Relaxed point defects in LiNb5O8 (P21/c)

Each is one defect in a periodic cell, named by the atoms that it adds and removes. Nearby atoms may have rearranged, and its site needn't be the most stable one. Unless it was free, the lattice is the bulk crystal's, which may come from another functional.

O in place of one Nb atom (Li8Nb39O65, charge +3), loosely relaxed in r2SCAN:
112
Lattice="-4.7136 0 -9.5051 8.1329 -9.7237 0.0358 -8.1329 -9.7237 -0.0358" pbc="T T T"
O -5.61 -12.022 -9.362
Nb 2.364 -8.509 -9.358
O -5.558 -2.334 -9.354
Li -5.925 -13.848 -9.286
Nb -5.741 -8.385 -9.3
Li -5.755 -4.188 -9.287
O -1.047 -7.535 -8.725
O -9.162 -7.442 -8.701
Nb -0.955 -11.212 -8.619
Nb -10.835 -8.65 -8.55
Nb -9.094 -11.128 -8.526
Nb -2.705 -8.699 -8.501
O -2.726 -12.335 -8.375
O -2.696 -2.485 -8.314
O -4.471 -9.748 -8.108
O 3.666 -9.728 -8.079
O -4.37 -4.844 -8.121
O -4.482 -14.563 -7.998
Nb -6.214 -10.851 -7.693
Nb 1.891 -10.923 -7.69
O -6.217 -7.28 -7.711
O 1.875 -7.274 -7.75
Nb 0.286 -8.683 -7.507
Nb -7.782 -8.602 -7.533
O -7.755 -12.289 -7.396
O 0.325 -12.251 -7.34
O -1.395 -9.785 -7.244
O -9.571 -9.675 -7.236
O -3.475 -17.016 -6.872
O -1.73 -14.589 -6.921
Nb -3.551 -13.184 -6.852
O -3.334 -7.411 -6.87
O -1.577 -4.793 -6.924
Nb -5.2 -15.885 -6.718
Nb -3.387 -3.724 -6.741
O -4.932 -12.089 -6.498
Nb -4.888 -6.034 -6.532
O -4.928 -2.407 -6.543
O -6.71 -14.664 -6.278
O -6.701 -4.892 -6.17
O -6.791 -9.707 -6.141
O 1.402 -9.695 -6.14
O -8.487 -7.359 -5.915
O -0.301 -7.35 -5.944
Nb -2.004 -16.132 -5.798
Nb -0.224 -3.782 -5.836
Nb -0.339 -13.55 -5.742
Nb -2.1 -6.308 -5.702
O -2.168 -12.45 -5.523
O -2.01 -2.666 -5.427
O -3.872 -14.649 -5.336
Li 2.813 -9.089 -4.992
Li -5.406 -9.024 -4.98
Nb -5.454 -3.585 -5.001
O -5.572 -7.153 -4.875
O 2.7 -7.126 -4.89
O 0.769 -12.236 -4.613
Nb 0.673 -6.172 -4.638
Nb 0.658 -15.86 -4.525
O -7.529 -12.323 -4.545
Li -7.444 -10.418 -4.529
Li 0.705 -10.368 -4.522
O -2.775 -16.657 -4.021
O -2.696 -7.001 -3.926
Nb -4.415 -5.873 -3.752
Nb -2.765 -12.927 -3.698
Nb -2.711 -3.228 -3.659
O 3.651 -12.14 -3.635
Nb -4.567 -15.753 -3.458
O -4.3 -11.948 -3.542
O 2.073 -9.671 -3.359
O 1.925 -14.563 -3.323
O -6.096 -9.734 -3.345
O 2.023 -4.867 -3.326
Nb 0.208 -13.441 -2.985
O 0.253 -7.261 -2.971
O 0.178 -17.016 -2.927
Nb -1.32 -6.015 -2.773
Nb 0.507 -3.555 -2.825
Nb -1.35 -15.728 -2.745
O -3.234 -14.54 -2.6
O -1.458 -12.057 -2.631
O -1.232 -2.473 -2.605
O -3.074 -4.796 -2.479
O 4.817 -9.782 -2.305
O -3.284 -9.64 -2.22
O -5.079 -7.161 -2.161
Nb 3.04 -10.841 -2.009
Nb -4.996 -10.749 -1.986
O 3.083 -7.192 -2.05
O 1.481 -12.159 -1.809
Nb -6.63 -8.516 -1.822
O -6.457 -12.221 -1.724
Nb 1.451 -8.622 -1.737
O -0.286 -4.811 -1.518
O -0.46 -14.532 -1.378
O -8.374 -9.761 -1.437
O -0.267 -9.716 -1.388
O -2.003 -16.974 -1.176
O -1.956 -7.218 -1.206
Nb 6.106 -10.815 -0.969
Nb -2.055 -10.723 -0.93
Nb 4.474 -8.399 -0.859
Nb -3.782 -8.176 -0.922
O 4.443 -12.005 -0.826
O -3.709 -11.9 -0.755
Li 0.949 -15.242 -0.239
Nb 1.02 -11.027 -0.205
Li 1.071 -5.546 -0.188
O 0.829 -17.117 -0.137
Nb -7.071 -10.999 -0.147
O 0.9 -7.385 -0.129

O in place of one Nb atom (Li8Nb39O65, charge -1), loosely relaxed in r2SCAN:
112
Lattice="-4.7136 0 -9.5051 8.1329 -9.7237 0.0358 -8.1329 -9.7237 -0.0358" pbc="T T T"
O -5.574 -12.024 -9.398
Nb -5.745 -8.363 -9.366
Li -5.864 -13.859 -9.271
Nb 2.347 -8.439 -9.283
Li -5.711 -4.183 -9.287
O -5.596 -2.325 -9.345
O -1.01 -7.492 -8.704
O -9.163 -7.425 -8.667
Nb -9.148 -11.091 -8.579
Nb -0.911 -11.162 -8.542
Nb -2.686 -8.654 -8.498
Nb -10.836 -8.637 -8.543
O -2.688 -12.257 -8.347
O -2.708 -2.49 -8.306
O -4.461 -14.541 -8.104
O -4.454 -9.722 -8.142
O -4.378 -4.863 -8.113
O 3.656 -9.706 -8.037
Nb -6.205 -10.837 -7.764
Nb 1.897 -10.911 -7.664
O -6.193 -7.288 -7.727
Nb -7.735 -8.625 -7.558
O 1.893 -7.308 -7.649
O -7.736 -12.284 -7.479
Nb 0.301 -8.616 -7.475
O 0.327 -12.249 -7.31
O -9.539 -9.676 -7.205
O -1.45 -9.729 -7.216
O -1.558 -4.847 -6.968
O -1.705 -14.617 -6.92
Nb -3.597 -13.253 -6.914
O -3.343 -7.393 -6.877
O -3.459 -16.981 -6.834
Nb -3.382 -3.759 -6.718
O -4.925 -12.082 -6.556
Nb -5.141 -15.797 -6.47
Nb -4.905 -6.023 -6.502
O -4.92 -2.421 -6.509
O -6.737 -14.639 -6.333
O -6.751 -9.735 -6.158
O 1.321 -9.748 -6.12
O -6.683 -4.874 -6.137
Nb -0.202 -3.753 -5.956
Nb -1.89 -16.221 -5.868
O -8.364 -7.405 -5.888
O -0.311 -7.358 -5.904
Nb -0.331 -13.556 -5.705
Nb -2.093 -6.31 -5.666
O -2.134 -12.475 -5.524
O -1.958 -2.717 -5.501
O -3.869 -14.489 -5.285
Li 2.764 -9.214 -4.998
Li -5.436 -9.038 -4.959
O 2.519 -7.407 -4.865
O -5.556 -7.18 -4.862
Nb -5.382 -3.575 -4.922
O -7.554 -12.338 -4.615
O 0.785 -12.249 -4.569
Li -7.414 -10.451 -4.553
Nb 0.712 -6.159 -4.632
Nb 0.691 -15.857 -4.485
Li 0.67 -10.406 -4.478
O -2.758 -16.658 -4.124
O -2.677 -7.092 -3.93
Nb -2.639 -3.424 -3.776
Nb -4.644 -15.711 -3.747
Nb -2.78 -12.941 -3.708
Nb -4.382 -5.905 -3.739
O 3.728 -12.101 -3.558
O -4.312 -11.945 -3.534
O 1.939 -14.572 -3.299
O 2.071 -9.752 -3.333
O -6.145 -9.726 -3.35
O 1.974 -4.839 -3.319
Nb 0.177 -13.457 -2.968
O 0.244 -7.241 -2.975
O 0.171 -17.03 -2.927
Nb 0.359 -3.592 -2.894
Nb -1.39 -15.725 -2.781
Nb -1.324 -5.938 -2.798
O -3.191 -14.558 -2.655
O -1.454 -12.047 -2.639
O -1.329 -2.32 -2.591
O -3.09 -4.853 -2.442
O 4.84 -9.754 -2.246
O -3.348 -9.644 -2.23
O 3.107 -7.226 -2.157
O -5.067 -7.175 -2.132
Nb 3.089 -10.88 -1.983
Nb -5.073 -10.763 -1.975
O 1.503 -12.176 -1.769
Nb 1.491 -8.575 -1.792
Nb -6.623 -8.524 -1.767
O -6.616 -12.157 -1.733
O -0.266 -4.828 -1.455
O -0.486 -14.56 -1.378
O -8.387 -9.704 -1.383
O -0.25 -9.702 -1.42
O -2.01 -16.97 -1.185
O -1.99 -7.152 -1.182
Nb 6.115 -10.799 -0.975
Nb -2.048 -10.703 -0.946
Nb 4.384 -8.312 -0.907
Nb -3.749 -8.208 -0.894
O 4.432 -11.971 -0.761
O -3.701 -11.901 -0.764
Li 0.874 -15.259 -0.232
Nb 1.037 -10.995 -0.221
O 0.934 -7.373 -0.159
Li 1.055 -5.528 -0.207
O 0.824 -17.094 -0.111
Nb -7.084 -10.986 -0.132

O in place of one Nb atom (Li8Nb39O65, charge -3, atomic moments summing to 1.8 μB), loosely relaxed in r2SCAN:
112
Lattice="-4.7136 0 -9.5051 8.1329 -9.7237 0.0358 -8.1329 -9.7237 -0.0358" pbc="T T T"
O -5.57 -12.017 -9.387
Nb -5.768 -8.372 -9.364
Li -5.853 -13.845 -9.274
Nb 2.335 -8.438 -9.294
Li -5.697 -4.17 -9.295
O -5.582 -2.328 -9.349
O -9.165 -7.451 -8.718
O -1.014 -7.486 -8.709
Nb -9.163 -11.086 -8.604
Nb -0.917 -11.145 -8.551
Nb -2.696 -8.657 -8.517
Nb -10.841 -8.617 -8.527
O -2.691 -12.246 -8.352
O -2.708 -2.495 -8.316
O -4.471 -14.532 -8.106
O -4.467 -9.707 -8.137
O -4.373 -4.85 -8.124
O 3.648 -9.695 -8.038
Nb -6.213 -10.83 -7.763
Nb 1.883 -10.902 -7.69
O -6.205 -7.273 -7.73
O 1.908 -7.313 -7.645
O -7.722 -12.289 -7.503
Nb -7.754 -8.6 -7.55
Nb 0.317 -8.625 -7.483
O 0.325 -12.254 -7.334
O -9.535 -9.681 -7.218
O -1.446 -9.725 -7.216
O -1.725 -14.536 -6.981
O -1.542 -4.837 -6.983
O -3.429 -16.985 -6.854
Nb -3.581 -13.258 -6.919
O -3.34 -7.381 -6.893
Nb -3.374 -3.756 -6.72
O -4.904 -12.074 -6.555
Nb -5.05 -15.854 -6.475
Nb -4.901 -6.018 -6.509
O -4.913 -2.409 -6.51
O -6.684 -14.665 -6.315
O -6.773 -9.733 -6.151
O 1.323 -9.75 -6.114
O -6.677 -4.855 -6.14
Nb -0.161 -3.77 -5.979
O -8.408 -7.383 -5.91
O -0.319 -7.356 -5.918
Nb -1.888 -16.03 -5.7
Nb -0.352 -13.548 -5.72
Nb -2.1 -6.297 -5.676
O -2.124 -12.428 -5.508
O -1.942 -2.725 -5.503
O -3.824 -14.496 -5.271
Li 2.747 -9.208 -4.997
Li -5.465 -9.037 -4.966
O 2.499 -7.404 -4.861
O -5.556 -7.192 -4.891
Nb -5.368 -3.575 -4.926
O -7.556 -12.337 -4.627
O 0.784 -12.243 -4.566
Li -7.426 -10.455 -4.552
Nb 0.697 -6.161 -4.641
Nb 0.658 -15.863 -4.525
Li 0.672 -10.406 -4.482
O -2.823 -16.707 -4.035
O -2.676 -7.1 -3.945
Nb -4.391 -5.918 -3.756
Nb -2.628 -3.427 -3.78
Nb -4.639 -15.734 -3.735
Nb -2.763 -12.944 -3.704
O 3.735 -12.116 -3.542
O -4.326 -11.99 -3.535
O -6.15 -9.735 -3.358
O 1.96 -14.582 -3.307
O 2.057 -9.758 -3.346
O 1.974 -4.849 -3.334
Nb 0.223 -13.472 -2.978
O 0.234 -7.244 -2.985
O 0.167 -17.005 -2.929
Nb 0.358 -3.606 -2.911
Nb -1.413 -15.699 -2.78
Nb -1.336 -5.937 -2.805
O -3.204 -14.547 -2.621
O -1.44 -12.052 -2.645
O -1.332 -2.324 -2.594
O -3.111 -4.857 -2.454
O -3.338 -9.675 -2.278
O 4.833 -9.745 -2.254
O -5.058 -7.199 -2.155
O 3.085 -7.22 -2.137
Nb 3.07 -10.862 -1.98
Nb -5.07 -10.775 -1.983
O 1.499 -12.172 -1.765
Nb 1.5 -8.574 -1.78
Nb -6.62 -8.521 -1.773
O -6.627 -12.158 -1.738
O -0.271 -4.83 -1.457
O -0.465 -14.533 -1.38
O -8.383 -9.701 -1.391
O -0.25 -9.704 -1.421
O -2.022 -16.946 -1.168
O -1.994 -7.15 -1.19
Nb 6.12 -10.782 -0.964
Nb -2.045 -10.709 -0.96
Nb 4.391 -8.318 -0.901
Nb -3.725 -8.247 -0.916
O 4.436 -11.96 -0.758
O -3.689 -11.922 -0.775
Li 0.867 -15.253 -0.227
Nb 1.047 -10.979 -0.211
O 0.909 -7.366 -0.167
Li 1.035 -5.535 -0.214
O 0.822 -17.083 -0.123
Nb -7.074 -10.974 -0.136

O in place of one Nb atom (Li8Nb39O65, charge -5), loosely relaxed in r2SCAN:
112
Lattice="-4.7136 0 -9.5051 8.1329 -9.7237 0.0358 -8.1329 -9.7237 -0.0358" pbc="T T T"
O -5.587 -12.024 -9.375
Nb -5.77 -8.383 -9.354
Li -5.832 -13.854 -9.287
Nb 2.358 -8.437 -9.289
Li -5.685 -4.159 -9.289
O -5.583 -2.328 -9.341
O -9.169 -7.464 -8.726
O -1.038 -7.47 -8.716
Nb -9.186 -11.078 -8.619
Nb -1 -11.115 -8.583
Nb -2.689 -8.666 -8.52
Nb -10.836 -8.631 -8.521
O -2.719 -12.273 -8.359
O -2.715 -2.501 -8.324
O -4.478 -14.554 -8.109
O -4.474 -9.696 -8.115
O -4.367 -4.847 -8.122
O 3.657 -9.712 -8.036
Nb -6.221 -10.824 -7.768
Nb 1.863 -10.897 -7.695
O -6.213 -7.271 -7.724
O 1.936 -7.318 -7.629
O -7.717 -12.293 -7.507
Nb -7.77 -8.586 -7.539
Nb 0.331 -8.611 -7.493
O 0.295 -12.231 -7.353
O -9.533 -9.685 -7.204
O -1.415 -9.707 -7.189
O -1.75 -14.528 -6.999
O -1.539 -4.828 -6.975
O -3.408 -17.04 -6.86
Nb -3.598 -13.272 -6.903
O -3.343 -7.387 -6.88
Nb -3.374 -3.753 -6.714
O -4.918 -12.069 -6.557
Nb -4.972 -15.868 -6.47
Nb -4.899 -6.018 -6.508
O -4.914 -2.407 -6.509
O -6.672 -14.676 -6.295
O -6.79 -9.735 -6.146
O 1.328 -9.749 -6.108
O -6.683 -4.85 -6.143
Nb -0.149 -3.777 -5.983
O -8.438 -7.362 -5.917
O -0.321 -7.336 -5.922
Nb -0.378 -13.535 -5.722
Nb -2.109 -6.291 -5.666
Nb -1.92 -15.95 -5.633
O -2.125 -12.406 -5.523
O -1.941 -2.729 -5.502
O -3.823 -14.482 -5.229
Li 2.721 -9.185 -4.984
Li -5.476 -9.04 -4.975
O -5.549 -7.202 -4.901
Nb -5.377 -3.574 -4.932
O 2.492 -7.378 -4.85
O -7.568 -12.333 -4.628
O 0.792 -12.247 -4.568
Nb 0.677 -6.145 -4.629
Nb 0.651 -15.861 -4.533
Li -7.425 -10.46 -4.546
Li 0.682 -10.414 -4.484
O -2.835 -16.74 -3.998
O -2.678 -7.113 -3.937
Nb -4.396 -5.923 -3.76
Nb -2.63 -3.431 -3.781
Nb -4.623 -15.753 -3.69
Nb -2.715 -13.025 -3.726
O 3.731 -12.13 -3.533
O -4.282 -12.035 -3.496
O -6.132 -9.752 -3.367
O 1.971 -14.577 -3.306
O 2.039 -9.752 -3.345
O 1.971 -4.854 -3.328
Nb 0.226 -13.46 -2.975
O 0.229 -7.253 -2.982
O 0.176 -17.008 -2.936
Nb 0.338 -3.622 -2.92
Nb -1.411 -15.68 -2.793
Nb -1.335 -5.947 -2.796
O -3.201 -14.574 -2.56
O -1.428 -12.045 -2.638
O -1.345 -2.322 -2.605
O -3.116 -4.867 -2.454
O -3.34 -9.698 -2.288
O 4.809 -9.738 -2.282
O -5.048 -7.219 -2.162
O 3.086 -7.231 -2.108
Nb 3.058 -10.855 -1.965
Nb -5.058 -10.817 -1.991
O 1.494 -12.161 -1.765
Nb 1.512 -8.58 -1.755
Nb -6.612 -8.538 -1.779
O -6.632 -12.176 -1.744
O -0.426 -14.529 -1.383
O -8.382 -9.706 -1.411
O -0.253 -9.702 -1.418
O -0.279 -4.832 -1.442
O -1.998 -7.154 -1.177
O -1.995 -16.916 -1.142
Nb 6.11 -10.767 -0.955
Nb -2.04 -10.723 -0.973
Nb -3.71 -8.277 -0.91
Nb 4.472 -8.342 -0.861
O 4.454 -11.959 -0.753
O -3.676 -11.936 -0.765
Li 0.875 -15.262 -0.226
Nb -7.081 -10.974 -0.154
Nb 1.04 -10.98 -0.194
O 0.892 -7.365 -0.163
Li 1.022 -5.546 -0.209
O 0.856 -17.088 -0.135

O in place of one Nb atom (Li8Nb39O65, charge -7), loosely relaxed in r2SCAN:
112
Lattice="-4.7136 0 -9.5051 8.1329 -9.7237 0.0358 -8.1329 -9.7237 -0.0358" pbc="T T T"
O -5.588 -2.338 -9.368
Li -5.845 -13.847 -9.292
O -5.591 -12.025 -9.332
Nb 2.355 -8.455 -9.315
Nb -5.768 -8.392 -9.335
Li -5.707 -4.162 -9.305
O -1.03 -7.486 -8.71
O -9.158 -7.44 -8.732
Nb -9.144 -11.097 -8.568
Nb -1.005 -11.115 -8.584
Nb -10.845 -8.612 -8.552
Nb -2.696 -8.658 -8.486
O -2.718 -12.278 -8.34
O -2.727 -2.48 -8.332
O -4.504 -14.54 -8.116
O -4.481 -9.705 -8.091
O 3.658 -9.711 -8.065
O -4.394 -4.837 -8.13
Nb -6.284 -10.852 -7.716
Nb 1.873 -10.91 -7.721
O -6.217 -7.26 -7.727
O 1.927 -7.328 -7.655
Nb -7.776 -8.587 -7.542
Nb 0.338 -8.643 -7.5
O -7.801 -12.232 -7.404
O 0.298 -12.239 -7.361
O -9.568 -9.664 -7.222
O -1.415 -9.715 -7.172
O -1.61 -4.832 -7.053
O -1.751 -14.52 -6.999
O -3.413 -16.981 -6.881
Nb -3.612 -13.28 -6.887
O -3.322 -7.352 -6.871
Nb -3.371 -3.74 -6.738
Nb -5.025 -15.853 -6.474
O -4.915 -12.069 -6.532
Nb -4.872 -6.015 -6.518
O -4.92 -2.396 -6.531
O -6.691 -14.684 -6.258
O 1.352 -9.769 -6.118
O -6.763 -9.665 -6.135
O -6.682 -4.845 -6.149
O -8.435 -7.362 -5.913
O -0.293 -7.416 -5.896
Nb -0.382 -13.538 -5.712
Nb -1.955 -6.25 -5.665
Nb -0.222 -3.837 -5.74
Nb -1.905 -15.946 -5.635
O -2.134 -12.406 -5.512
O -1.964 -2.666 -5.534
O -3.838 -14.504 -5.233
Li 2.734 -9.232 -4.972
Li -5.427 -9.012 -4.989
O 2.552 -7.426 -4.86
O -5.542 -7.187 -4.917
Nb -5.375 -3.568 -4.942
O -7.446 -12.21 -4.613
O 0.768 -12.228 -4.561
Nb 0.717 -6.182 -4.603
Nb 0.671 -15.851 -4.537
Li -7.366 -10.417 -4.536
Li 0.673 -10.398 -4.495
O -2.819 -16.758 -4.01
O -2.708 -7.095 -3.983
Nb -4.37 -5.908 -3.789
Nb -2.671 -3.426 -3.834
Nb -4.617 -15.783 -3.691
Nb -2.7 -13.036 -3.709
O 3.709 -12.09 -3.56
O -4.26 -12.037 -3.502
O -6.07 -9.705 -3.382
O 1.99 -14.579 -3.303
O 2.014 -9.76 -3.332
O 1.979 -4.908 -3.299
O 0.186 -17.007 -2.951
Nb 0.247 -13.464 -2.977
O 0.22 -7.312 -2.962
Nb 0.306 -3.703 -3.03
Nb -1.402 -15.682 -2.812
Nb -1.298 -5.95 -2.807
O -3.204 -14.593 -2.558
O -1.432 -12.061 -2.602
O -1.384 -2.347 -2.633
O -3.071 -4.864 -2.478
O 4.797 -9.753 -2.302
O -3.305 -9.694 -2.268
O -5.03 -7.189 -2.155
O 3.087 -7.257 -2.107
Nb 3.048 -10.858 -1.958
Nb -5.073 -10.819 -2.003
O -6.629 -12.133 -1.812
Nb -6.591 -8.524 -1.782
O 1.49 -12.168 -1.738
Nb 1.501 -8.591 -1.731
O -0.433 -14.527 -1.386
O -8.378 -9.708 -1.442
O -0.261 -9.72 -1.386
O -0.326 -4.821 -1.407
O -2.005 -16.932 -1.164
O -1.985 -7.18 -1.177
Nb 6.113 -10.793 -0.995
Nb -2.055 -10.73 -0.929
Nb 4.471 -8.368 -0.856
Nb -3.726 -8.265 -0.925
O 4.451 -11.966 -0.753
O -3.705 -11.937 -0.75
O 0.836 -17.074 -0.15
Li 0.846 -15.257 -0.219
Nb -7.073 -10.985 -0.196
Nb 1.039 -10.978 -0.16
Li 0.959 -5.532 -0.228
O 0.899 -7.362 -0.145
